Relaxed structures: P63/mmc VP(10-10) on Im-3m W(100)

1 cell of VP(10-10) on 2 of W(100), with [1-210] along [001]; the film is strained by +2.0% and +0.7% in the plane and −1.3% along its normal. The learned potential PET-MAD placed the film on the substrate, for up to three pairs of terminations. DFT then relaxed up to 6 Å on each side of the interface, with the rest of the substrate held and the rest of the film rigid, and the same atoms of each slab alone.

The strained slab of P63/mmc VP(10-10) alone (10 P and 10 V atoms), relaxed in r2SCAN+rVV10:
20
Lattice="3.1589 0 0 0 6.3177 0 0 0 25.6" pbc="T T F"
P 3.148 1.57 6.565
V 1.568 0.075 7.552
V 1.569 3.065 7.552
P 3.148 4.729 8.251
P 1.569 1.57 9.282
V 3.149 3.172 10.128
V 3.149 6.285 10.128
P 1.569 4.729 11.011
P 3.149 1.57 11.916
V 1.569 3.149 12.801
V 1.57 6.309 12.8
P 3.149 4.729 13.686
P 1.569 1.57 14.586
V 3.148 0.017 15.463
V 3.147 3.12 15.463
P 1.57 4.727 16.265
P 3.148 1.57 17.386
V 1.566 3.269 18.017
V 1.567 6.186 18.015
P 3.146 4.728 19.056
